Relaxed point defects in BeZnSn2As4 (I-4)

Each is one defect in a periodic cell, named by the atoms that it adds and removes. Nearby atoms may have rearranged, and its site needn't be the most stable one. Unless it was free, the lattice is the bulk crystal's, which may come from another functional.

Te in place of one As atom (As47Be12Sn24TeZn12, charge +1), relaxed in r2SCAN:
96
Lattice="-8.5957 -8.5957 -5.777 8.5957 -8.5957 -5.777 5.7305 -5.7305 11.554" pbc="T T T"
Te 1.258 -15.825 -10.156
Zn -0.132 -14.182 -8.531
As -1.544 -15.562 -7.134
As 1.522 -13.085 -7.139
Sn 0.002 -17.19 -5.756
Be 2.86 -14.331 -5.765
Sn 5.712 -11.483 -5.79
Sn 0.001 -11.442 -5.752
As 4.084 -18.7 -4.387
As 1.658 -15.687 -4.385
As -1.639 -12.983 -4.394
As 4.07 -12.976 -4.388
As -4.042 -9.983 -4.418
As 7.356 -9.982 -4.398
As 1.659 -9.94 -4.383
As -1.637 -7.238 -4.396
As 4.07 -7.237 -4.39
Zn 2.867 -17.196 -2.879
Sn 0.007 -14.329 -2.883
Sn 5.731 -14.323 -2.886
Zn -2.841 -11.488 -2.881
Zn 2.863 -11.458 -2.88
Zn 8.596 -11.474 -2.898
Sn 0.007 -8.588 -2.883
Sn 5.718 -8.602 -2.898
Zn -2.845 -5.748 -2.888
Zn 2.86 -5.725 -2.884
Sn -5.579 -8.725 -2.754
As 1.352 -18.406 -1.384
As 4.379 -15.979 -1.386
As -4.374 -12.674 -1.383
As 1.356 -12.675 -1.383
As 7.087 -12.67 -1.388
As 10.089 -10.284 -1.353
As -1.346 -10.246 -1.386
As 4.377 -10.247 -1.383
As -4.345 -6.933 -1.35
As 1.356 -6.938 -1.382
As -1.349 -4.519 -1.389
As 4.377 -4.516 -1.387
Be 0.003 -17.19 -0.002
Be 5.732 -17.178 0.004
Sn -2.855 -14.324 -0.007
Sn 2.869 -14.324 -0.002
Sn 8.598 -14.322 -0.004
Be 0.01 -11.455 -0.005
Be 5.741 -11.454 -0.007
Sn -2.832 -8.602 0.03
Sn 2.869 -8.588 -0.001
Be 0.007 -5.724 -0.006
Be 5.717 -5.727 0.011
Sn 2.856 -2.88 -0.002
As 4.49 -18.521 1.374
As 1.208 -15.825 1.38
As 6.94 -15.824 1.382
As -1.207 -12.809 1.371
As 4.534 -12.818 1.367
As 10.244 -12.821 1.387
As 1.221 -10.101 1.379
As 6.943 -10.104 1.389
As -1.2 -7.067 1.388
As 4.515 -7.084 1.391
As 1.218 -4.381 1.387
Sn 2.847 -17.171 2.893
Sn 8.588 -17.17 2.885
Zn -0.008 -14.317 2.875
Zn 5.729 -14.318 2.893
Zn 11.448 -14.336 2.878
Sn -2.861 -11.473 2.876
Sn 2.896 -11.45 2.858
Sn 8.596 -11.462 2.888
Zn 0.017 -8.576 2.873
Zn 5.731 -8.59 2.892
Sn 2.87 -5.733 2.894
As -1.508 -15.559 4.368
As 4.221 -15.536 4.394
As 9.948 -15.537 4.397
As 1.541 -13.118 4.36
As 7.245 -13.114 4.391
As 12.949 -13.107 4.372
As -1.53 -9.775 4.36
As 4.223 -9.808 4.393
As 1.517 -7.38 4.398
As 7.248 -7.384 4.391
Sn 0.143 -11.319 5.642
Be 2.883 -14.314 5.777
Be 8.594 -14.323 5.777
Sn 5.738 -11.46 5.77
Sn 11.447 -11.464 5.779
Be 2.888 -8.576 5.773
Be 2.876 -2.881 5.793
As 7.388 -9.955 7.151
As 1.695 -9.915 7.19
As 4.093 -7.227 7.157
Sn 5.729 -8.609 8.644
Be 5.63 -5.838 11.457

Te in place of one As atom (As23Be6Sn12TeZn6, charge -1), loosely relaxed in HSE06:
48
Lattice="2.8652 -8.5957 -5.777 2.8652 8.5957 -5.777 8.5957 -2.8652 5.777" pbc="T T T"
Zn 5.712 -2.872 -8.721
Sn 8.694 -0.098 -8.547
Zn 5.61 2.998 -8.519
As 4.189 -4.019 -7.196
As 7.229 -1.703 -7.137
As 4.165 1.628 -7.119
Be 8.642 -2.856 -5.819
Be 2.92 -2.836 -5.805
Sn 5.749 0.005 -5.76
Sn 5.708 5.731 -5.767
Sn 5.833 -5.615 -5.724
Sn 11.5 0.011 -5.708
As 13.066 -4.228 -4.441
As 4.091 -1.526 -4.398
As 9.796 -1.543 -4.407
As 7.42 1.547 -4.427
As 4.066 4.174 -4.414
Te 3.892 -7.417 -4.3
As 7.557 -4.056 -4.309
Zn 8.64 -5.714 -2.878
Sn 11.449 -2.877 -2.907
Sn 5.774 -2.826 -2.899
Zn 2.884 0.026 -2.905
Zn 8.587 -0.01 -2.906
Sn 5.732 2.834 -2.915
Sn 11.44 2.858 -2.911
Zn 8.588 5.703 -2.916
As 10.08 -10.23 -1.424
As 7.122 -6.931 -1.366
As 4.416 -4.476 -1.369
As 10.161 -4.526 -1.356
As 1.342 -1.23 -1.423
As 7.056 -1.171 -1.366
As 4.425 1.197 -1.406
As 10.097 1.206 -1.386
As 7.072 4.486 -1.402
Be 11.304 5.585 -0.169
Be 5.751 -5.73 -0.035
Sn 8.602 -2.848 -0.024
Be 5.716 0.004 -0.034
Be 11.422 -0.011 -0.011
Sn 8.534 2.815 0.02
As 10.305 -7.001 1.378
As 6.942 -4.4 1.355
As 4.523 -1.347 1.351
As 10.24 -1.319 1.39
As 6.879 1.297 1.39
Sn 8.601 0.032 2.89

Te in place of one As atom (As23Be6Sn12TeZn6, atomic moments summing to 0.5 μB), loosely relaxed in HSE06:
48
Lattice="2.8652 -8.5957 -5.777 2.8652 8.5957 -5.777 8.5957 -2.8652 5.777" pbc="T T T"
Zn 5.721 -2.866 -8.712
Sn 8.709 -0.101 -8.543
Zn 5.617 2.994 -8.533
As 4.182 -4.03 -7.19
As 7.223 -1.689 -7.132
As 4.178 1.62 -7.131
Sn 5.857 -5.593 -5.862
Be 8.619 -2.866 -5.792
Be 2.885 -2.844 -5.791
Sn 5.734 0.003 -5.759
Sn 5.71 5.733 -5.761
Sn 11.486 0.002 -5.728
Te 4.051 -7.302 -4.366
As 13.074 -4.217 -4.421
As 4.08 -1.523 -4.395
As 9.806 -1.532 -4.4
As 7.4 1.532 -4.416
As 4.069 4.181 -4.408
As 7.456 -4.136 -4.338
Zn 8.626 -5.738 -2.885
Sn 11.443 -2.879 -2.896
Sn 5.738 -2.837 -2.887
Zn 2.865 0.014 -2.903
Zn 8.59 -0.006 -2.898
Sn 5.744 2.854 -2.915
Sn 11.435 2.86 -2.902
Zn 8.589 5.703 -2.91
As 10.081 -10.23 -1.41
As 7.115 -6.939 -1.351
As 4.4 -4.483 -1.356
As 10.131 -4.521 -1.367
As 1.344 -1.235 -1.411
As 7.067 -1.195 -1.374
As 4.423 1.199 -1.407
As 10.102 1.209 -1.38
As 7.071 4.498 -1.385
Be 11.344 5.621 -0.132
Be 5.738 -5.733 -0.019
Sn 8.596 -2.857 -0.015
Be 5.735 0.003 -0.019
Be 11.437 -0.011 -0.013
Sn 8.565 2.837 0.004
As 10.26 -7.028 1.379
As 6.943 -4.4 1.364
As 4.527 -1.35 1.358
As 10.238 -1.329 1.384
As 6.923 1.318 1.383
Sn 8.598 0.01 2.883

In in place of one Sn atom (As24Be6InSn11Zn6, charge +1), relaxed in r2SCAN:
48
Lattice="2.8652 -8.5957 -5.777 2.8652 8.5957 -5.777 8.5957 -2.8652 5.777" pbc="T T T"
Zn 5.58 -2.663 -8.422
As 4.159 1.605 -7.32
As 4.223 -4.15 -7.132
As 7.287 -1.617 -7.108
Sn 5.645 0.047 -5.859
Be 2.93 2.76 -5.846
Sn 5.72 -5.77 -5.706
Be 8.617 -2.865 -5.75
As 6.802 2.076 -4.66
As 4.671 3.672 -4.639
As 4.043 -7.269 -4.375
As 7.405 -4.218 -4.406
As 13.147 -4.241 -4.405
As 4.066 -1.482 -4.445
As 9.786 -1.461 -4.422
Sn 11.408 -2.912 -2.964
Sn 5.771 -2.79 -2.996
Sn 5.725 -8.596 -2.906
Zn 2.849 -5.711 -2.933
Zn 8.561 -5.743 -2.87
Zn 2.858 -0.015 -2.898
Zn 8.632 5.702 -2.873
Zn 8.816 -0.184 -2.625
In 5.737 2.859 -2.359
As 4.417 -4.425 -1.551
As 10.113 -10.242 -1.376
As 7.033 -6.943 -1.374
As 10.082 -4.522 -1.399
As 1.35 -1.24 -1.385
As 7.052 -1.207 -1.358
As 4.284 1.107 -1.258
As 10.183 1.267 -1.31
As 7.206 4.586 -1.248
Be 5.666 -5.622 -0.12
Sn 2.944 -2.869 -0.067
Sn 8.599 -8.561 -0.019
Be 11.466 -5.716 -0.043
Sn 8.595 -2.871 0.007
Be 0.017 -0.01 -0.024
Be 5.695 -0.041 0.061
Sn 8.603 2.84 0.072
As 10.248 -7.054 1.351
As 6.916 -4.388 1.36
As 4.52 -1.402 1.438
As 10.267 -1.357 1.372
As 6.923 1.328 1.417
Sn 8.591 -5.719 2.851
Sn 8.604 -0.024 2.873

In in place of one Sn atom (As48Be12InSn23Zn12, charge -1), relaxed in r2SCAN:
96
Lattice="-8.5957 -8.5957 -5.777 8.5957 -8.5957 -5.777 5.7305 -5.7305 11.554" pbc="T T T"
Be -0.002 -17.184 -11.546
As 1.214 -15.837 -10.154
Zn -0.03 -14.331 -8.651
As 1.511 -13.118 -7.161
As -1.518 -15.526 -7.147
Be 2.869 -14.323 -5.758
Sn -0.006 -11.472 -5.777
Sn 5.744 -11.443 -5.759
Be 2.86 -8.598 -5.779
As 4.068 -18.702 -4.392
As 1.661 -15.675 -4.41
As -1.653 -12.979 -4.392
As 4.086 -12.954 -4.394
As 1.648 -9.959 -4.397
As -4.081 -9.947 -4.399
As 7.391 -9.94 -4.375
As -1.656 -7.239 -4.39
As 4.075 -7.247 -4.398
Zn 2.852 -17.162 -2.899
Sn 0.029 -14.339 -2.912
Sn 5.727 -14.323 -2.889
Zn -2.867 -11.464 -2.895
Zn 2.861 -11.458 -2.875
Zn 8.621 -11.462 -2.872
Sn -5.745 -8.629 -2.872
Sn 0 -8.6 -2.894
Sn 5.747 -8.561 -2.871
Zn -2.874 -5.733 -2.874
Zn 2.865 -5.73 -2.895
As 1.347 -18.407 -1.398
As 4.379 -15.979 -1.382
As -4.369 -12.687 -1.384
As 1.341 -12.675 -1.379
As 7.076 -12.67 -1.383
As 10.113 -10.261 -1.373
As -1.357 -10.245 -1.385
As 4.384 -10.241 -1.389
As 1.354 -6.951 -1.389
As -4.39 -6.948 -1.384
As -1.356 -4.511 -1.381
As 4.363 -4.507 -1.384
Be 5.734 -17.185 -0.001
Sn 2.852 -14.335 0.001
Sn 8.596 -14.317 0.001
Be -0.001 -11.456 0.003
Be 5.723 -11.46 0.014
Sn -2.877 -8.596 0.001
Sn 2.875 -8.596 0.002
In 8.595 -8.598 -0.002
Be 0 -5.738 -0.008
Be 5.728 -5.727 -0.021
Sn 2.857 -2.858 -0.001
As 4.517 -18.542 1.372
As 1.202 -15.843 1.386
As 6.948 -15.833 1.386
As -1.216 -12.817 1.383
As 4.502 -12.827 1.377
As 10.244 -12.807 1.383
As 1.212 -10.095 1.386
As 6.933 -10.114 1.371
As -1.219 -7.088 1.381
As 4.527 -7.089 1.386
As 1.207 -4.382 1.376
Sn 2.864 -17.195 2.884
Sn 8.593 -17.192 2.896
Zn -0.004 -14.325 2.894
Zn 5.727 -14.321 2.89
Zn 11.456 -14.315 2.888
Sn -2.872 -11.459 2.883
Sn 2.865 -11.457 2.884
Sn 8.565 -11.447 2.867
Zn -0.003 -8.59 2.897
Zn 5.743 -8.632 2.882
Sn 2.868 -5.732 2.878
As -1.524 -15.534 4.393
As 4.218 -15.543 4.389
As 9.951 -15.537 4.395
As 1.513 -13.109 4.392
As 7.244 -13.115 4.392
As 12.971 -13.108 4.396
As -1.513 -9.814 4.396
As 4.208 -9.807 4.401
As 1.512 -7.376 4.396
As 7.253 -7.388 4.375
Be 2.867 -14.329 5.773
Sn -0.004 -11.469 5.788
Sn 5.727 -11.466 5.774
Sn 11.449 -11.457 5.772
Be 2.859 -8.595 5.783
Be 8.594 -8.601 5.767
Sn 5.744 -5.743 5.762
Be 2.866 -2.869 5.755
As 1.647 -9.952 7.166
As 7.376 -9.952 7.155
As 4.079 -7.234 7.16
Sn 5.728 -8.596 8.661

Li in place of one Zn atom (As24Be6LiSn12Zn5, charge +1), relaxed in r2SCAN:
48
Lattice="2.8652 -8.5957 -5.777 2.8652 8.5957 -5.777 8.5957 -2.8652 5.777" pbc="T T T"
Zn 5.737 -2.93 -8.635
Sn 8.609 -0.055 -8.558
As 4.788 1.511 -7.779
As 4.189 -4.086 -7.12
As 7.278 -1.763 -7.126
Be 8.608 -2.975 -5.761
Sn 5.784 -0.032 -5.843
Sn 11.429 0.021 -5.77
Sn 5.61 -5.724 -5.645
As 13.078 -4.384 -4.442
As 9.807 -1.56 -4.428
As 4.069 -1.466 -4.424
As 7.372 1.518 -4.412
As 4.13 4.207 -4.398
As 7.331 -4.221 -4.332
As 3.922 -7.465 -4.235
Li 3.168 -5.3 -3.117
Sn 11.507 -2.905 -2.992
Zn 8.59 -0.041 -2.956
Zn 8.597 -5.699 -2.854
Sn 5.736 -2.776 -2.85
Zn 2.879 0.027 -2.882
Sn 5.701 2.801 -2.862
Zn 8.578 5.718 -2.871
As 10.114 1.195 -1.479
As 7.072 -6.918 -1.359
As 10.114 -4.421 -1.391
As 1.385 -1.206 -1.36
As 7.092 -1.125 -1.362
As 7.08 4.459 -1.394
As 10.062 -10.266 -1.338
As 4.45 -4.431 -1.314
As 4.291 1.227 -1.286
Be 11.421 -5.666 -0.05
Be 5.762 -5.682 0.035
Sn 2.899 -2.844 0.022
Sn 8.572 -2.81 -0.001
Be 5.699 0.014 0.031
Sn 8.55 2.763 -0.034
Be 11.38 5.616 0
Be 11.206 0.269 0.212
As 10.188 -6.995 1.29
As 6.953 -4.339 1.407
As 4.501 -1.333 1.427
As 10.221 -1.326 1.417
As 6.905 1.34 1.425
Sn 8.629 -5.689 2.877
Sn 8.547 -0.003 2.938

Li in place of one Zn atom (As48Be12LiSn24Zn11, charge -1), relaxed in r2SCAN:
96
Lattice="-8.5957 -8.5957 -5.777 8.5957 -8.5957 -5.777 5.7305 -5.7305 11.554" pbc="T T T"
As 1.192 -15.839 -10.189
Li -0.006 -14.331 -8.67
As -1.519 -15.522 -7.145
As 1.51 -13.131 -7.15
Be 2.868 -14.302 -5.773
Sn -5.719 -11.463 -5.783
Sn 0.024 -11.48 -5.783
Sn 5.729 -11.445 -5.776
Be -2.863 -8.607 -5.782
Be 2.872 -8.592 -5.771
As 4.075 -18.7 -4.394
As 1.649 -15.68 -4.4
As -1.652 -12.973 -4.394
As 4.085 -12.96 -4.39
As -4.073 -9.959 -4.389
As 1.647 -9.943 -4.388
As 7.379 -9.938 -4.393
As -1.657 -7.244 -4.389
As 4.097 -7.238 -4.395
Zn 2.852 -17.188 -2.892
Sn -0.003 -14.331 -2.896
Sn 5.735 -14.31 -2.893
Zn -2.865 -11.472 -2.886
Zn 2.856 -11.46 -2.885
Zn 8.596 -11.446 -2.886
Sn -5.755 -8.587 -2.927
Sn 0 -8.593 -2.885
Sn 5.743 -8.576 -2.859
Zn -2.886 -5.731 -2.89
Zn 2.879 -5.734 -2.889
As 1.345 -18.41 -1.391
As 4.377 -15.967 -1.403
As -4.388 -12.675 -1.38
As 1.346 -12.68 -1.384
As 7.092 -12.672 -1.38
As 4.372 -10.254 -1.39
As -1.359 -10.246 -1.382
As 10.102 -10.228 -1.383
As -4.398 -6.949 -1.391
As 1.355 -6.939 -1.383
As -1.363 -4.517 -1.388
As 4.39 -4.515 -1.39
Sn 2.882 -20.032 0.008
Be 5.705 -17.186 -0.012
Sn 2.86 -14.335 -0.001
Sn 8.587 -14.333 0.014
Be -0.002 -11.461 -0.001
Be 5.727 -11.462 -0.002
Be 11.451 -11.452 -0.005
Sn -2.878 -8.59 -0.006
Sn 2.868 -8.599 -0.002
Sn 8.568 -8.577 -0.007
Be 5.723 -5.752 0.008
Be -0.002 -5.726 -0.003
As 4.536 -18.545 1.365
As 6.941 -15.851 1.39
As 1.205 -15.837 1.386
As -1.22 -12.815 1.382
As 4.517 -12.824 1.38
As 10.244 -12.814 1.382
As 1.214 -10.105 1.383
As 6.94 -10.113 1.387
As -1.218 -7.083 1.379
As 4.5 -7.084 1.399
As 1.212 -4.367 1.382
Sn 2.887 -17.206 2.854
Sn 8.581 -17.212 2.921
Zn -0.003 -14.329 2.888
Zn 5.72 -14.345 2.893
Zn 11.464 -14.319 2.891
Sn -2.868 -11.458 2.89
Sn 2.866 -11.469 2.882
Sn 8.589 -11.463 2.888
Zn -0.014 -8.601 2.889
Zn 5.721 -8.603 2.891
Sn 2.847 -5.731 2.895
As -1.515 -15.557 4.379
As 4.217 -15.561 4.397
As 9.949 -15.528 4.385
As 1.517 -13.117 4.385
As 7.239 -13.124 4.391
As 12.975 -13.111 4.394
As -1.517 -9.811 4.396
As 4.211 -9.816 4.396
As 1.498 -7.385 4.397
As 7.236 -7.384 4.391
Be -2.841 -14.333 5.766
Sn -0.018 -11.491 5.781
Sn 5.727 -11.472 5.776
Be 2.852 -8.604 5.779
Be 8.594 -8.597 5.772
Sn 5.725 -5.734 5.778
As 1.628 -9.955 7.157
As 7.383 -9.963 7.153
As 4.072 -7.246 7.16
Sn 5.73 -8.611 8.654

C in place of one As atom (As23Be6CSn12Zn6, charge +1), loosely relaxed in r2SCAN:
48
Lattice="2.8652 -8.5957 -5.777 2.8652 8.5957 -5.777 8.5957 -2.8652 5.777" pbc="T T T"
Zn 5.682 -2.915 -8.601
Sn 8.305 0.248 -8.466
Zn 5.464 3.135 -8.404
As 4.241 -4.22 -7.068
As 7.181 -1.655 -7.108
As 4.183 1.586 -7.112
Be 8.564 -2.884 -5.758
Sn 11.416 -0.069 -5.753
Be 8.58 2.861 -5.754
Sn 5.7 -6.03 -5.724
Sn 5.702 -0.021 -5.698
Be 3.389 -8.558 -5.579
C 4.966 -7.976 -4.832
As 7.307 -4.309 -4.434
As 13.219 -4.169 -4.353
As 4.039 -1.56 -4.399
As 7.387 1.518 -4.387
As 4.052 4.258 -4.415
As 9.76 -1.55 -4.34
Sn 5.773 2.972 -2.967
Zn 8.594 -5.726 -2.917
Sn 5.721 -2.89 -2.93
Sn 11.465 -2.905 -2.896
Zn 2.878 0.004 -2.947
Sn 11.364 2.86 -2.935
Zn 8.547 -0.005 -2.844
Zn 8.977 5.508 -2.487
As 4.444 1.287 -1.563
As 1.315 -1.237 -1.533
As 10.105 -4.554 -1.382
As 7.031 -1.251 -1.369
As 10.07 1.224 -1.368
As 7.118 -6.9 -1.333
As 4.383 -4.485 -1.347
As 7.093 4.544 -1.344
As 10.337 -10.231 -1.143
Sn 2.757 -2.818 -0.072
Be 5.702 0.126 -0.137
Be 11.472 -5.788 -0.027
Sn 8.618 -2.85 -0.015
Be 11.444 0.016 -0.01
Sn 8.64 2.898 0.064
As 3.783 -0.632 0.998
As 10.182 -7.082 1.358
As 6.896 -4.305 1.357
As 10.235 -1.327 1.375
As 6.931 1.348 1.374
Sn 8.575 -0.006 2.893

C in place of one As atom (As23Be6CSn12Zn6, atomic moments summing to 0.6 μB), loosely relaxed in r2SCAN:
48
Lattice="2.8652 -8.5957 -5.777 2.8652 8.5957 -5.777 8.5957 -2.8652 5.777" pbc="T T T"
Zn 5.723 -2.868 -8.579
Sn 7.737 0.8 -8.473
Zn 5.693 2.857 -8.41
As 7.243 -1.52 -7.201
As 4.247 -4.198 -7.099
As 4.154 1.574 -7.058
Sn 5.716 -6.013 -5.786
Be 8.552 -2.829 -5.806
Sn 11.388 -0.063 -5.795
Sn 5.675 -0.088 -5.687
C 5.003 -7.986 -4.941
As 7.311 -4.284 -4.468
As 13.224 -4.15 -4.357
As 4.022 -1.616 -4.373
As 7.384 1.493 -4.409
As 4.065 4.289 -4.412
As 9.759 -1.554 -4.342
Sn 5.784 2.962 -2.997
Zn 8.557 -5.73 -2.92
Sn 5.72 -2.921 -2.902
Sn 11.461 -2.907 -2.875
Zn 2.877 -0.017 -2.947
Sn 11.473 2.761 -2.92
Zn 8.531 -0.016 -2.841
Zn 9.019 5.447 -2.483
As 4.462 1.275 -1.585
As 1.339 -1.268 -1.528
As 7.061 -6.927 -1.398
As 10.094 -4.584 -1.377
As 10.067 1.211 -1.365
As 7.088 4.545 -1.359
As 4.386 -4.459 -1.269
As 7.019 -1.261 -1.337
As 10.337 -10.234 -1.16
Be 5.673 0.127 -0.109
Be 11.449 -5.849 0
Be 5.767 -5.741 0.025
Sn 8.623 -2.874 -0.002
Sn 2.822 -2.753 -0.002
Be 11.433 0.035 0.017
Be 0.536 0.048 0.141
Sn 8.648 2.913 0.057
As 3.735 -0.531 1.12
As 10.271 -7.245 1.402
As 6.979 -4.392 1.397
As 10.238 -1.334 1.383
As 6.937 1.364 1.368
Sn 8.573 -0.005 2.884

C in place of one As atom (As47Be12CSn24Zn12, charge -1), loosely relaxed in r2SCAN:
96
Lattice="-8.5957 -8.5957 -5.777 8.5957 -8.5957 -5.777 5.7305 -5.7305 11.554" pbc="T T T"
Be 0.289 -16.885 -11.258
C 1.339 -15.858 -10.192
Zn 0.231 -14.631 -8.965
As -1.428 -15.524 -7.245
As 1.493 -13.181 -7.236
Be -2.814 -14.347 -5.823
Be 2.875 -14.308 -5.804
Sn -5.718 -11.455 -5.786
Sn 0.01 -11.509 -5.82
Sn 5.78 -11.41 -5.756
Be -2.884 -8.616 -5.775
Be 2.871 -8.598 -5.777
As 4.064 -18.696 -4.404
As 1.651 -15.664 -4.407
As -1.667 -12.962 -4.404
As 4.105 -12.95 -4.405
As 1.646 -9.976 -4.419
As -4.148 -9.903 -4.374
As 7.442 -9.875 -4.382
As -1.664 -7.245 -4.391
As 4.086 -7.244 -4.39
Sn -5.937 -8.426 -3.094
Zn 2.856 -17.181 -2.89
Sn -0.009 -14.32 -2.897
Sn 5.732 -14.332 -2.894
Zn 2.866 -11.468 -2.894
Zn 8.584 -11.452 -2.883
Zn -2.899 -11.437 -2.907
Sn -0.005 -8.617 -2.905
Sn 5.742 -8.602 -2.876
Zn -2.889 -5.714 -2.888
Zn 2.866 -5.736 -2.88
As 10.12 -10.181 -1.455
As -4.444 -6.955 -1.453
As 1.347 -18.405 -1.385
As 4.38 -15.979 -1.382
As -4.381 -12.683 -1.391
As 1.352 -12.681 -1.38
As 7.082 -12.687 -1.372
As -1.368 -10.256 -1.391
As 4.373 -10.255 -1.38
As 1.345 -6.963 -1.386
As -1.356 -4.511 -1.375
As 4.391 -4.528 -1.383
Sn 2.878 -20.056 -0.006
Be 5.731 -17.209 0.007
Sn 2.866 -14.335 0.011
Sn 8.607 -14.336 0.016
Be -0.016 -11.475 0.003
Be 5.721 -11.471 0.012
Be -5.741 -11.427 -0.044
Sn -2.916 -8.592 -0.048
Sn 2.86 -8.613 0.009
Sn 8.597 -8.597 -0.021
Be -0.01 -5.749 0.008
As 4.575 -18.617 1.388
As 1.238 -15.865 1.394
As 6.953 -15.844 1.398
As -1.223 -12.836 1.399
As 4.494 -12.815 1.41
As 10.27 -12.797 1.381
As 1.199 -10.12 1.393
As 6.944 -10.103 1.381
As -1.239 -7.125 1.378
As 4.534 -7.092 1.357
As 1.211 -4.377 1.38
Sn 2.913 -17.239 2.879
Sn 8.61 -17.22 2.898
Zn 0.01 -14.357 2.908
Zn 5.727 -14.332 2.9
Zn 11.508 -14.299 2.936
Sn -2.885 -11.456 2.895
Sn 2.821 -11.476 2.934
Sn 8.598 -11.459 2.882
Zn -0.031 -8.642 2.921
Zn 5.725 -8.599 2.894
Sn 2.871 -5.735 2.87
As 4.216 -15.558 4.398
As 9.955 -15.537 4.391
As 1.462 -13.12 4.445
As 7.243 -13.104 4.399
As 4.208 -9.811 4.4
As 1.511 -7.391 4.381
As 7.241 -7.381 4.396
As -1.515 -15.486 4.465
As 13.06 -13.118 4.477
As -1.512 -9.881 4.454
Sn 5.727 -11.454 5.798
Be 2.825 -8.634 5.79
Be 8.594 -8.599 5.784
Sn 5.715 -5.742 5.789
Sn -0.21 -11.67 5.951
As 1.57 -10.027 7.128
As 7.376 -9.933 7.19
As 4.053 -7.258 7.179
Sn 5.736 -8.555 8.714

Ti in place of one Sn atom (As24Be6Sn11TiZn6), relaxed in r2SCAN:
48
Lattice="2.8652 -8.5957 -5.777 2.8652 8.5957 -5.777 8.5957 -2.8652 5.777" pbc="T T T"
Zn 5.736 -2.897 -8.672
Sn 8.588 -0.004 -8.667
As 4.219 -4.098 -7.168
As 7.223 -1.645 -7.155
As 4.224 1.648 -7.161
Sn 5.75 -5.732 -5.793
Be 8.599 -2.865 -5.793
Sn 5.728 0.014 -5.752
Sn 11.456 -0.001 -5.772
Be 8.608 2.839 -5.789
Sn 5.744 5.71 -5.757
As 4.09 -7.249 -4.411
As 7.384 -4.215 -4.397
As 13.102 -4.236 -4.4
As 4.081 -1.525 -4.392
As 9.794 -1.51 -4.399
As 7.325 1.577 -4.349
As 4.154 4.148 -4.346
Zn 2.871 -5.731 -2.901
Zn 8.603 -5.743 -2.902
Sn 5.733 -2.872 -2.888
Sn 11.457 -2.864 -2.892
Zn 2.9 0.01 -2.884
Zn 8.593 0.025 -2.894
Ti 5.74 2.861 -2.904
Zn 8.573 5.695 -2.884
As 10.08 -10.267 -1.372
As 7.092 -6.954 -1.39
As 4.383 -4.525 -1.379
As 10.102 -4.517 -1.387
As 1.389 -1.217 -1.37
As 7.098 -1.222 -1.386
As 10.11 1.222 -1.39
As 4.464 1.299 -1.435
As 7.01 4.42 -1.429
Be 11.467 -5.737 -0.022
Sn 8.601 -2.869 0.006
Be 5.719 -0.022 -0.024
Be 11.457 0.017 -0.009
Sn 8.577 2.848 -0.008
As 10.247 -7.078 1.377
As 6.953 -4.393 1.381
As 4.517 -1.355 1.394
As 10.246 -1.35 1.386
As 6.936 1.324 1.376
Sn 8.613 -5.721 2.889
Sn 8.58 -0.022 2.891
Be 8.599 -2.883 5.764

Ti in place of one Sn atom (As24Be6Sn11TiZn6, charge +2), relaxed in r2SCAN:
48
Lattice="2.8652 -8.5957 -5.777 2.8652 8.5957 -5.777 8.5957 -2.8652 5.777" pbc="T T T"
Zn 5.53 -2.642 -8.438
As 4.206 1.613 -7.288
As 4.2 -4.144 -7.144
As 7.272 -1.62 -7.131
Be 8.6 -2.875 -5.767
Sn 5.634 -0.008 -5.824
Be 2.906 2.775 -5.826
Sn 5.742 -5.734 -5.742
As 6.864 2.02 -4.613
As 4.631 3.715 -4.597
As 4.074 -7.245 -4.401
As 7.401 -4.219 -4.399
As 13.116 -4.24 -4.44
As 4.05 -1.515 -4.403
As 9.78 -1.476 -4.449
Sn 5.765 -2.822 -2.958
Sn 5.724 -8.566 -2.894
Zn 2.878 -5.703 -2.929
Zn 8.573 -5.736 -2.871
Sn 11.41 -2.895 -2.949
Zn 2.864 -0.008 -2.884
Zn 8.603 5.706 -2.855
Zn 8.832 -0.227 -2.625
Ti 5.74 2.841 -2.581
As 4.4 -4.448 -1.478
As 10.09 -10.25 -1.362
As 7.049 -6.931 -1.363
As 10.087 -4.517 -1.395
As 1.36 -1.219 -1.363
As 7.057 -1.219 -1.352
As 4.389 1.214 -1.353
As 10.182 1.26 -1.326
As 7.096 4.472 -1.345
Be 5.713 -5.643 -0.069
Sn 8.602 -8.557 -0.009
Be 11.454 -5.727 -0.037
Sn 8.597 -2.879 0.015
Sn 2.957 -2.816 -0.035
Be 0.01 0.005 -0.015
Be 5.711 -0.019 0.036
Sn 8.577 2.812 0.053
As 10.251 -7.059 1.372
As 6.927 -4.378 1.392
As 4.534 -1.354 1.447
As 10.258 -1.361 1.38
As 6.919 1.32 1.423
Sn 8.61 -5.71 2.866
Sn 8.587 -0.041 2.879

Ti in place of one Sn atom (As24Be6Sn11TiZn6, charge -2, atomic moments summing to 1.5 μB), loosely relaxed in r2SCAN:
48
Lattice="2.8652 -8.5957 -5.777 2.8652 8.5957 -5.777 8.5957 -2.8652 5.777" pbc="T T T"
Zn 5.781 -2.846 -8.633
Sn 8.564 -0.066 -8.624
Zn 5.7 2.84 -8.631
As 4.22 -4.082 -7.156
As 7.2 -1.627 -7.069
As 4.264 1.635 -7.067
Sn 5.732 -5.741 -5.765
Be 8.575 -2.887 -5.799
Ti 5.732 -0.007 -5.766
Be 8.623 2.848 -5.765
Be 2.879 2.89 -5.799
Sn 5.746 5.712 -5.755
Be 2.868 8.586 -5.777
Sn 11.433 -0.015 -5.74
As 4.091 -1.49 -4.477
As 7.359 1.487 -4.464
As 4.083 -7.257 -4.376
As 7.372 -4.217 -4.381
As 13.107 -4.207 -4.362
As 9.785 -1.547 -4.391
As 4.079 4.214 -4.376
Zn 8.599 -5.742 -2.896
Sn 5.656 -2.845 -2.926
Zn 2.882 -0.045 -2.927
Zn 8.581 0.035 -2.933
Sn 5.794 2.845 -2.931
Sn 11.461 2.854 -2.884
Sn 11.495 -2.787 -2.844
As 10.097 -10.246 -1.37
As 7.095 -6.959 -1.387
As 4.39 -4.534 -1.364
As 10.107 -4.509 -1.399
As 1.368 -1.222 -1.371
As 7.095 -1.227 -1.418
As 4.373 1.221 -1.407
As 10.094 1.212 -1.376
As 7.077 4.526 -1.375
Be 5.742 -0.004 -0.05
Be 11.432 -5.741 0.006
Sn 8.605 -2.854 -0.006
Sn 8.608 2.891 -0.007
As 10.245 -7.098 1.386
As 6.959 -4.375 1.38
As 4.535 -1.332 1.368
As 10.257 -1.335 1.381
As 6.949 1.347 1.365
Zn 5.728 -2.866 2.88
Sn 8.598 -0.001 2.886
